Relaxed structures from a DFT study of Re on Mo's site at the 1/2⟨111⟩ screw dislocation in Mo (Im-3m)

They can include metastable forms and reference structures, such as a clean host or a free molecule. Learned potentials proposed many of the starting structures, and made any amorphous part.

The defect in the dipole's cell (Mo692Re), relaxed in PBEsol with the first 510 atoms held:
693
Lattice="26.8772 -24.396 1.3538 26.8772 24.396 -1.3538 0 0 8.1315" pbc="T T T"
Mo 27.551 21.079 -1.038
Mo 37.763 12.198 -0.619
Mo 14.741 12.197 -0.55
Mo 18.612 9.994 -0.378
Mo 18.611 14.401 -0.379
Mo 33.944 14.419 -0.445
Mo 18.619 5.584 -0.28
Mo 22.465 7.778 -0.258
Mo 30.125 7.75 -0.296
Mo 26.304 9.98 -0.275
Mo 22.466 12.197 -0.3
Mo 30.128 12.197 -0.337
Mo 26.304 14.414 -0.275
Mo 22.464 16.616 -0.258
Mo 30.125 16.645 -0.294
Mo 26.291 5.543 -0.197
Mo 26.291 18.851 -0.195
Mo 30.104 21.093 -0.162
Mo 18.591 1.157 -0.052
Mo 9.552 3.385 -0.087
Mo 22.445 3.35 -0.132
Mo 26.25 1.105 -0.048
Mo 26.25 23.29 -0.046
Mo 9.573 7.785 0.066
Mo 18.54 -3.298 0.217
Mo 14.756 -1.093 0.219
Mo 13.46 5.582 0.335
Mo 13.452 9.99 0.295
Mo 36.489 14.414 0.348
Mo 4.481 -1.073 0.375
Mo 50.574 -1.123 0.409
Mo 14.707 -5.544 0.492
Mo 8.275 1.167 0.533
Mo 17.328 7.789 0.514
Mo 17.321 12.197 0.467
Mo 32.672 12.197 0.495
Mo 32.671 16.646 0.538
Mo 37.745 -9.991 0.606
Mo 4.43 3.369 0.609
Mo 21.183 9.991 0.593
Mo 28.854 9.975 0.601
Mo 25.027 12.197 0.622
Mo 21.183 14.403 0.593
Mo 28.854 14.42 0.602
Mo 10.887 -7.77 0.749
Mo 13.476 1.164 0.683
Mo 17.332 3.379 0.684
Mo 28.844 5.531 0.683
Mo 21.181 5.573 0.682
Mo 25.023 7.767 0.661
Mo 25.022 16.627 0.661
Mo 21.18 18.821 0.681
Mo 28.843 18.864 0.685
Mo 10.882 -3.336 0.824
Mo 24.998 3.333 0.777
Mo 8.274 5.585 0.841
Mo 24.997 21.062 0.779
Mo 24.946 -1.106 0.948
Mo 21.143 1.14 0.86
Mo 7.066 -5.528 0.996
Mo 28.752 -3.35 1.032
Mo 17.288 -1.068 1.019
Mo 24.905 -18.852 1.096
Mo 24.905 -5.544 1.097
Mo 21.092 -3.304 1.065
Mo 12.16 3.405 1.129
Mo 12.16 7.783 1.13
Mo 32.578 -18.811 1.182
Mo 21.071 -16.646 1.194
Mo 28.732 -16.617 1.158
Mo 24.893 -14.415 1.175
Mo 21.069 -12.198 1.237
Mo 28.731 -12.198 1.2
Mo 24.893 -9.98 1.175
Mo 21.071 -7.75 1.196
Mo 28.732 -7.779 1.159
Mo 49.321 -3.351 1.222
Mo 7.031 -1.067 1.238
Mo 32.585 -14.402 1.279
Mo 17.252 -9.977 1.346
Mo 32.585 -9.994 1.279
Mo 17.254 -5.528 1.26
Mo 16.033 9.992 1.327
Mo 35.216 12.198 1.302
Mo 16.033 14.403 1.326
Mo 35.217 16.638 1.335
Mo 36.455 -12.198 1.45
Mo 13.438 -3.337 1.432
Mo 3.176 1.141 1.397
Mo 16.046 5.584 1.418
Mo 31.4 9.973 1.448
Mo 31.4 14.422 1.449
Mo 13.434 -12.198 1.52
Mo 13.433 -7.771 1.506
Mo 19.9 7.787 1.502
Mo 23.747 9.985 1.53
Mo 19.897 12.197 1.456
Mo 27.58 12.197 1.513
Mo 23.747 14.409 1.53
Mo 19.899 16.607 1.502
Mo 31.394 18.871 1.538
Mo 40.328 -9.991 1.648
Mo 10.846 1.166 1.581
Mo 6.988 3.379 1.576
Mo 19.891 3.368 1.649
Mo 23.737 5.558 1.61
Mo 27.576 7.757 1.552
Mo 27.576 16.637 1.553
Mo 23.736 18.836 1.611
Mo 16.045 1.166 1.726
Mo 27.551 3.316 1.671
Mo 27.551 21.079 1.672
Mo 27.5 -23.273 1.845
Mo 9.613 -5.544 1.763
Mo 27.5 -1.123 1.845
Mo 23.697 1.122 1.766
Mo 23.645 -21.079 1.938
Mo 23.645 -3.317 1.94
Mo 19.838 -1.074 1.882
Mo 10.861 5.582 1.923
Mo 27.46 -18.837 2
Mo 27.46 -5.559 2.001
Mo 5.78 -3.297 2.04
Mo 9.564 -1.092 2.039
Mo 23.621 -16.638 2.058
Mo 31.297 -16.608 2.109
Mo 27.449 -14.409 2.081
Mo 23.616 -12.198 2.098
Mo 27.449 -9.986 2.081
Mo 23.62 -7.758 2.059
Mo 31.297 -7.788 2.109
Mo 19.802 -5.525 2.075
Mo 15.989 -3.308 2.129
Mo 37.763 12.198 2.091
Mo 19.796 -14.423 2.162
Mo 31.3 -12.198 2.155
Mo 19.796 -9.974 2.163
Mo 1.927 -1.089 2.201
Mo 14.747 7.785 2.193
Mo 14.741 12.197 2.161
Mo 35.164 -14.403 2.285
Mo 15.981 -12.198 2.309
Mo 35.163 -9.993 2.284
Mo 15.98 -7.759 2.277
Mo 51.823 1.105 2.303
Mo 5.729 1.157 2.31
Mo 14.768 3.384 2.347
Mo 18.612 9.994 2.332
Mo 18.611 14.401 2.332
Mo 33.944 14.419 2.266
Mo 18.619 5.584 2.431
Mo 30.125 7.75 2.415
Mo 26.304 9.98 2.436
Mo 22.466 12.197 2.411
Mo 30.128 12.197 2.373
Mo 26.304 14.414 2.436
Mo 30.125 16.645 2.417
Mo 39.037 -12.198 2.483
Mo 12.16 -9.986 2.483
Mo 12.16 -5.555 2.483
Mo 12.159 -1.109 2.486
Mo 26.291 5.543 2.514
Mo 22.465 7.778 2.452
Mo 22.464 16.616 2.452
Mo 26.291 18.851 2.515
Mo 30.104 21.093 2.549
Mo 9.552 3.385 2.624
Mo 22.445 3.35 2.579
Mo 26.25 1.105 2.663
Mo 18.591 1.157 2.659
Mo 26.25 23.29 2.665
Mo 26.199 -21.062 2.832
Mo 8.331 -3.307 2.838
Mo 26.198 -3.333 2.834
Mo 22.392 -1.089 2.766
Mo 9.573 7.785 2.777
Mo 22.353 -18.865 2.926
Mo 30.016 -18.822 2.929
Mo 26.174 -16.628 2.949
Mo 26.174 -7.768 2.95
Mo 30.016 -5.574 2.929
Mo 22.352 -5.531 2.928
Mo 18.54 -3.298 2.928
Mo 14.756 -1.093 2.93
Mo 22.342 -14.42 3.009
Mo 30.013 -14.404 3.018
Mo 26.17 -12.198 2.989
Mo 22.342 -9.975 3.01
Mo 30.013 -9.992 3.018
Mo 13.46 5.582 3.046
Mo 13.452 9.99 3.005
Mo 33.869 -16.606 3.099
Mo 18.525 -12.198 3.116
Mo 33.875 -12.198 3.144
Mo 18.525 -7.75 3.074
Mo 4.481 -1.073 3.086
Mo 50.574 -1.123 3.12
Mo 36.489 14.414 3.059
Mo 14.707 -5.544 3.203
Mo 8.275 1.167 3.243
Mo 17.328 7.789 3.224
Mo 17.321 12.197 3.178
Mo 32.672 12.197 3.205
Mo 32.671 16.646 3.249
Mo 37.745 -14.406 3.317
Mo 14.708 -9.982 3.263
Mo 37.745 -9.991 3.316
Mo 4.43 3.369 3.32
Mo 21.183 9.991 3.303
Mo 28.854 9.975 3.312
Mo 25.027 12.197 3.332
Mo 21.183 14.403 3.303
Mo 28.854 14.42 3.313
Mo 13.476 1.164 3.394
Mo 17.332 3.379 3.394
Mo 28.844 5.531 3.393
Mo 21.181 5.573 3.393
Mo 25.023 7.767 3.371
Mo 25.022 16.627 3.372
Mo 21.18 18.821 3.392
Mo 28.844 18.864 3.396
Mo 10.887 -7.77 3.459
Mo 10.882 -3.336 3.535
Mo 24.998 3.333 3.488
Mo 24.997 21.062 3.489
Mo 21.143 1.14 3.571
Mo 8.274 5.585 3.552
Mo 28.753 -21.045 3.743
Mo 7.066 -5.528 3.707
Mo 28.752 -3.35 3.743
Mo 17.288 -1.068 3.73
Mo 24.946 -1.106 3.658
Mo 24.905 -18.852 3.806
Mo 24.905 -5.544 3.808
Mo 21.092 -3.304 3.775
Mo 12.16 3.405 3.839
Mo 12.16 7.783 3.84
Mo 32.578 -18.811 3.893
Mo 21.071 -16.646 3.905
Mo 28.732 -16.617 3.869
Mo 24.893 -14.415 3.885
Mo 21.069 -12.198 3.948
Mo 28.731 -12.198 3.911
Mo 24.893 -9.98 3.886
Mo 21.071 -7.75 3.906
Mo 28.732 -7.779 3.869
Mo 49.321 -3.351 3.932
Mo 7.031 -1.067 3.949
Mo 32.585 -14.402 3.989
Mo 32.585 -9.994 3.989
Mo 17.254 -5.528 3.97
Mo 16.033 9.992 4.037
Mo 35.216 12.198 4.013
Mo 16.033 14.403 4.036
Mo 35.217 16.638 4.045
Mo 17.253 -9.977 4.056
Mo 13.438 -3.337 4.143
Mo 3.176 1.141 4.108
Mo 16.046 5.584 4.129
Mo 13.434 -12.198 4.23
Mo 36.455 -12.198 4.161
Mo 13.433 -7.771 4.217
Mo 19.9 7.787 4.213
Mo 23.747 9.985 4.24
Mo 31.4 9.973 4.158
Mo 19.897 12.197 4.166
Mo 27.58 12.197 4.223
Mo 23.747 14.409 4.24
Mo 31.4 14.422 4.159
Mo 19.899 16.607 4.212
Mo 31.394 18.871 4.248
Mo 10.846 1.166 4.292
Mo 6.988 3.379 4.286
Mo 23.737 5.558 4.321
Mo 27.576 7.757 4.262
Mo 27.576 16.637 4.264
Mo 23.736 18.836 4.321
Mo 40.328 -9.991 4.359
Mo 16.045 1.166 4.437
Mo 27.551 3.316 4.381
Mo 19.891 3.368 4.359
Mo 27.551 21.079 4.383
Mo 9.613 -5.544 4.473
Mo 23.697 1.122 4.476
Mo 27.5 -23.273 4.556
Mo 23.645 -21.079 4.649
Mo 19.838 -1.074 4.593
Mo 27.5 -1.123 4.556
Mo 10.861 5.582 4.634
Mo 27.46 -18.837 4.71
Mo 27.46 -5.559 4.711
Mo 23.645 -3.317 4.651
Mo 9.564 -1.092 4.749
Mo 23.621 -16.638 4.768
Mo 31.297 -16.608 4.82
Mo 27.449 -14.409 4.792
Mo 23.616 -12.198 4.809
Mo 27.449 -9.986 4.792
Mo 23.62 -7.758 4.77
Mo 31.297 -7.788 4.819
Mo 19.802 -5.525 4.785
Mo 5.78 -3.298 4.751
Mo 15.989 -3.308 4.839
Mo 37.763 12.198 4.802
Mo 19.796 -14.423 4.873
Mo 31.3 -12.198 4.865
Mo 19.796 -9.974 4.874
Mo 1.927 -1.089 4.911
Mo 14.747 7.785 4.903
Mo 14.741 12.197 4.871
Mo 35.164 -14.403 4.996
Mo 15.981 -12.198 5.019
Mo 35.163 -9.993 4.995
Mo 15.98 -7.759 4.987
Mo 51.823 1.105 5.013
Mo 5.729 1.157 5.021
Mo 18.612 9.994 5.043
Mo 18.611 14.401 5.042
Mo 33.944 14.419 4.976
Mo 14.768 3.384 5.058
Mo 18.619 5.584 5.141
Mo 30.125 7.75 5.125
Mo 26.304 9.98 5.146
Mo 22.466 12.197 5.121
Mo 30.128 12.197 5.084
Mo 26.304 14.414 5.146
Mo 30.125 16.645 5.127
Mo 39.037 -12.198 5.193
Mo 12.16 -9.986 5.193
Mo 12.16 -5.555 5.193
Mo 12.159 -1.109 5.196
Mo 26.291 5.543 5.224
Mo 22.465 7.778 5.163
Mo 22.464 16.616 5.163
Mo 26.291 18.851 5.226
Mo 9.552 3.385 5.334
Mo 22.445 3.35 5.289
Mo 30.104 21.093 5.259
Mo 26.25 1.105 5.373
Mo 18.591 1.157 5.369
Mo 26.25 23.29 5.375
Mo 26.199 -21.062 5.543
Mo 8.331 -3.307 5.549
Mo 26.198 -3.333 5.544
Mo 22.392 -1.089 5.476
Mo 9.573 7.785 5.487
Mo 22.353 -18.865 5.636
Mo 30.016 -18.822 5.64
Mo 30.016 -5.574 5.639
Mo 22.352 -5.531 5.639
Mo 18.54 -3.298 5.638
Mo 14.756 -1.093 5.64
Mo 26.174 -16.628 5.66
Mo 22.342 -14.42 5.719
Mo 30.013 -14.404 5.729
Mo 26.17 -12.198 5.7
Mo 22.342 -9.975 5.72
Mo 30.013 -9.992 5.729
Mo 26.174 -7.768 5.661
Mo 13.452 9.99 5.716
Mo 33.869 -16.606 5.809
Mo 18.525 -12.198 5.827
Mo 18.525 -7.75 5.785
Mo 4.481 -1.073 5.796
Mo 50.574 -1.123 5.83
Mo 13.46 5.582 5.756
Mo 36.489 14.414 5.769
Mo 33.875 -12.198 5.854
Mo 14.707 -5.544 5.913
Mo 17.328 7.789 5.935
Mo 17.321 12.197 5.888
Mo 32.672 12.197 5.916
Mo 37.745 -14.406 6.027
Mo 14.708 -9.982 5.973
Mo 37.745 -9.991 6.027
Mo 8.275 1.167 5.954
Mo 4.43 3.369 6.03
Mo 21.183 9.991 6.014
Mo 28.854 9.975 6.022
Mo 25.027 12.197 6.043
Mo 21.183 14.403 6.014
Mo 28.854 14.42 6.024
Mo 32.671 16.646 5.96
Mo 13.476 1.164 6.105
Mo 17.332 3.379 6.105
Mo 28.844 5.531 6.104
Mo 21.181 5.573 6.103
Mo 25.023 7.767 6.082
Mo 25.022 16.627 6.083
Mo 21.18 18.821 6.103
Mo 28.844 18.864 6.107
Mo 10.887 -7.77 6.17
Mo 10.882 -3.336 6.245
Mo 24.998 3.333 6.198
Mo 24.997 21.062 6.2
Mo 21.143 1.14 6.281
Mo 8.274 5.585 6.262
Mo 7.066 -5.528 6.417
Mo 17.288 -1.068 6.44
Mo 24.946 -1.106 6.369
Mo 28.753 -21.045 6.454
Mo 24.905 -18.852 6.517
Mo 24.905 -5.544 6.518
Mo 28.752 -3.35 6.453
Mo 21.092 -3.304 6.486
Mo 32.578 -18.811 6.603
Mo 21.071 -16.646 6.615
Mo 28.732 -16.617 6.579
Mo 24.893 -14.415 6.596
Mo 28.731 -12.198 6.621
Mo 24.893 -9.98 6.596
Mo 21.071 -7.75 6.617
Mo 28.732 -7.779 6.58
Mo 49.321 -3.351 6.643
Mo 12.16 3.405 6.55
Mo 12.16 7.783 6.551
Mo 32.585 -14.402 6.7
Mo 21.069 -12.198 6.658
Mo 32.585 -9.994 6.7
Mo 17.254 -5.528 6.681
Mo 7.031 -1.067 6.659
Mo 16.033 9.992 6.748
Mo 35.216 12.198 6.724
Mo 16.033 14.403 6.747
Mo 17.253 -9.977 6.767
Mo 3.176 1.141 6.819
Mo 16.046 5.584 6.839
Mo 35.217 16.638 6.756
Mo 13.434 -12.198 6.941
Mo 36.455 -12.198 6.871
Mo 13.433 -7.771 6.927
Mo 13.438 -3.337 6.854
Mo 19.9 7.787 6.924
Mo 31.4 9.973 6.869
Mo 19.897 12.197 6.877
Mo 27.58 12.197 6.934
Mo 31.4 14.422 6.87
Mo 19.899 16.607 6.923
Mo 10.846 1.166 7.003
Mo 6.988 3.379 6.997
Mo 23.737 5.558 7.032
Mo 27.576 7.757 6.973
Mo 23.747 9.985 6.951
Mo 23.747 14.409 6.951
Mo 27.576 16.637 6.974
Mo 23.736 18.836 7.032
Mo 31.394 18.871 6.959
Mo 40.328 -9.991 7.069
Mo 16.045 1.166 7.148
Mo 27.551 3.316 7.092
Mo 19.891 3.368 7.07
Mo 9.613 -5.544 7.184
Mo 23.697 1.122 7.187
Mo 27.5 -23.273 7.266
Mo 19.838 -1.074 7.304
Mo 27.5 -1.123 7.266
Mo 10.861 5.582 7.345
Mo 23.645 -21.079 7.359
Mo 27.46 -18.837 7.421
Mo 27.46 -5.559 7.421
Mo 23.645 -3.317 7.361
Mo 23.621 -16.638 7.479
Mo 31.297 -16.608 7.53
Mo 27.449 -14.409 7.502
Mo 23.616 -12.198 7.519
Mo 27.449 -9.986 7.502
Mo 23.62 -7.758 7.48
Mo 31.297 -7.788 7.529
Mo 19.802 -5.525 7.496
Mo 5.78 -3.297 7.462
Mo 15.989 -3.308 7.55
Mo 9.564 -1.092 7.46
Mo 19.796 -14.423 7.583
Mo 31.3 -12.198 7.575
Mo 19.796 -9.974 7.584
Mo 1.927 -1.089 7.622
Mo 14.747 7.785 7.614
Mo 35.164 -14.403 7.705
Mo 15.981 -12.198 7.729
Mo 35.163 -9.993 7.705
Mo 15.98 -7.759 7.698
Mo 51.823 1.105 7.724
Mo 5.729 1.157 7.732
Mo 14.768 3.384 7.769
Mo 39.037 -12.198 7.903
Mo 12.16 -9.986 7.904
Mo 12.16 -5.555 7.904
Mo 12.159 -1.109 7.907
Mo 22.392 -1.089 8.187
Mo 26.199 -21.062 8.253
Mo 22.353 -18.865 8.346
Mo 30.016 -5.574 8.349
Mo 22.352 -5.531 8.349
Mo 8.33 -3.307 8.26
Mo 26.198 -3.333 8.254
Mo 30.016 -18.822 8.35
Mo 26.174 -16.628 8.37
Mo 22.342 -14.42 8.429
Mo 30.013 -14.404 8.439
Mo 26.17 -12.198 8.41
Mo 22.342 -9.975 8.43
Mo 30.013 -9.992 8.439
Mo 26.174 -7.768 8.371
Mo 33.869 -16.606 8.519
Mo 18.525 -12.198 8.537
Mo 18.525 -7.75 8.495
Mo 33.875 -12.198 8.564
Mo 37.745 -14.406 8.737
Mo 14.708 -9.982 8.684
Mo 28.753 -21.045 9.164
Mo 33.945 9.976 -0.445
Mo 30.104 3.304 -0.164
Mo 44.131 5.526 -0.098
Mo 40.316 3.324 0.072
Mo 33.866 -3.378 0.218
Mo 37.73 -1.141 0.217
Mo 40.31 7.767 0.15
Mo 46.767 -3.369 0.291
Mo 36.49 9.98 0.349
Mo 42.921 -1.165 0.368
Mo 36.492 5.537 0.414
Mo 46.717 1.072 0.524
Mo 32.672 7.749 0.538
Mo 37.738 -5.579 0.567
Mo 36.442 1.091 0.696
Mo 32.655 3.297 0.685
Mo 46.68 5.524 0.718
Mo 41.623 -7.784 0.834
Mo 28.804 1.088 0.846
Mo 42.868 3.305 0.767
Mo 42.856 7.757 0.921
Mo 41.641 -3.38 0.985
Mo 32.606 -1.157 0.953
Mo 45.494 -5.585 1.072
Re 39.038 1.113 1.125
Mo 39.036 5.546 1.128
Mo 39.037 9.984 1.128
Mo 32.579 -5.584 1.18
Mo 17.252 -14.421 1.344
Mo 36.433 -3.379 1.265
Mo 45.468 -1.158 1.3
Mo 35.217 7.758 1.336
Mo 36.451 -7.784 1.419
Mo 49.27 1.088 1.409
Mo 35.205 3.305 1.487
Mo 31.394 5.525 1.537
Mo 41.632 1.09 1.558
Mo 45.418 3.297 1.569
Mo 40.335 -5.579 1.686
Mo 31.357 1.073 1.729
Mo 41.581 5.537 1.842
Mo 44.204 -7.79 1.866
Mo 35.153 -1.164 1.884
Mo 41.584 9.98 1.908
Mo 31.306 -3.369 1.962
Mo 44.207 -3.378 2.034
Mo 40.342 -1.144 2.029
Mo 37.764 7.767 2.106
Mo 35.152 -5.584 2.194
Mo 48.021 -1.142 2.213
Mo 37.759 3.325 2.182
Mo 33.945 9.976 2.266
Mo 44.17 1.067 2.373
Mo 47.97 3.303 2.418
Mo 33.943 5.526 2.353
Mo 39.037 -7.782 2.481
Mo 39.039 -3.398 2.483
Mo 30.104 3.304 2.547
Mo 33.906 1.067 2.593
Mo 44.13 5.527 2.612
Mo 42.921 -5.584 2.768
Mo 30.054 -1.141 2.751
Mo 40.315 3.324 2.779
Mo 33.866 -3.379 2.928
Mo 37.72 -1.158 2.928
Mo 40.309 7.766 2.861
Mo 46.767 -3.37 3.001
Mo 18.524 -16.647 3.071
Mo 33.87 -7.789 3.097
Mo 42.919 -1.164 3.074
Mo 36.487 5.545 3.125
Mo 36.49 9.98 3.06
Mo 46.716 1.072 3.235
Mo 32.672 7.749 3.248
Mo 37.738 -5.579 3.276
Mo 36.429 1.09 3.407
Mo 32.655 3.297 3.396
Mo 46.68 5.524 3.428
Mo 41.623 -7.785 3.544
Mo 42.868 3.304 3.477
Mo 28.804 1.088 3.556
Mo 42.855 7.755 3.63
Mo 41.642 -3.381 3.694
Mo 32.606 -1.158 3.663
Mo 45.494 -5.585 3.782
Mo 39.038 1.104 3.816
Mo 39.034 5.546 3.836
Mo 39.037 9.985 3.839
Mo 32.579 -5.584 3.891
Mo 36.429 -3.382 3.976
Mo 45.469 -1.159 4.011
Mo 35.218 7.756 4.046
Mo 17.252 -14.42 4.055
Mo 36.45 -7.784 4.129
Mo 49.27 1.088 4.12
Mo 35.206 3.307 4.197
Mo 31.394 5.525 4.247
Mo 41.636 1.089 4.275
Mo 45.417 3.297 4.279
Mo 40.336 -5.581 4.398
Mo 31.358 1.073 4.44
Mo 44.204 -7.789 4.576
Mo 35.151 -1.168 4.597
Mo 41.581 5.537 4.553
Mo 41.584 9.979 4.619
Mo 31.306 -3.369 4.673
Mo 44.207 -3.378 4.744
Mo 40.351 -1.161 4.743
Mo 37.765 7.767 4.818
Mo 35.152 -5.584 4.905
Mo 48.02 -1.142 4.924
Mo 37.759 3.329 4.894
Mo 33.945 9.976 4.977
Mo 44.167 1.066 5.081
Mo 47.97 3.303 5.128
Mo 33.943 5.527 5.065
Mo 39.037 -7.782 5.192
Mo 39.037 -3.402 5.193
Mo 33.906 1.066 5.304
Mo 30.104 3.304 5.257
Mo 44.131 5.527 5.322
Mo 42.922 -5.585 5.479
Mo 30.054 -1.141 5.462
Mo 40.315 3.328 5.491
Mo 33.867 -3.378 5.639
Mo 37.721 -1.157 5.634
Mo 40.309 7.767 5.57
Mo 46.767 -3.37 5.712
Mo 18.524 -16.647 5.782
Mo 33.87 -7.789 5.808
Mo 42.923 -1.169 5.786
Mo 36.492 5.538 5.835
Mo 36.49 9.98 5.77
Mo 46.716 1.072 5.945
Mo 37.738 -5.58 5.986
Mo 32.673 7.749 5.959
Mo 36.438 1.09 6.11
Mo 32.656 3.298 6.106
Mo 46.68 5.524 6.139
Mo 42.867 3.307 6.189
Mo 41.623 -7.785 6.255
Mo 28.804 1.088 6.267
Mo 42.855 7.755 6.341
Mo 41.644 -3.383 6.406
Mo 32.605 -1.159 6.373
Mo 45.494 -5.585 6.492
Mo 39.037 9.985 6.55
Mo 32.579 -5.584 6.602
Mo 39.038 1.104 6.564
Mo 39.039 5.546 6.551
Mo 36.432 -3.38 6.688
Mo 45.468 -1.158 6.722
Mo 17.252 -14.421 6.765
Mo 36.45 -7.784 6.84
Mo 49.27 1.088 6.83
Mo 35.218 7.756 6.757
Mo 35.206 3.304 6.909
Mo 41.645 1.089 6.978
Mo 45.418 3.297 6.99
Mo 31.394 5.525 6.958
Mo 40.335 -5.58 7.108
Mo 31.358 1.073 7.151
Mo 44.204 -7.79 7.287
Mo 35.155 -1.163 7.309
Mo 41.586 5.544 7.263
Mo 41.584 9.98 7.329
Mo 31.307 -3.369 7.384
Mo 40.352 -1.161 7.45
Mo 44.208 -3.379 7.456
Mo 37.765 7.766 7.527
Mo 35.152 -5.583 7.615
Mo 48.021 -1.142 7.634
Mo 37.76 3.325 7.606
Mo 44.168 1.067 7.792
Mo 47.97 3.303 7.839
Mo 33.944 5.527 7.775
Mo 39.037 -7.782 7.902
Mo 39.035 -3.398 7.902
Mo 33.903 1.068 8.013
Mo 42.921 -5.585 8.189
Mo 30.054 -1.141 8.172
Mo 18.525 -16.647 8.492
Mo 33.87 -7.789 8.518
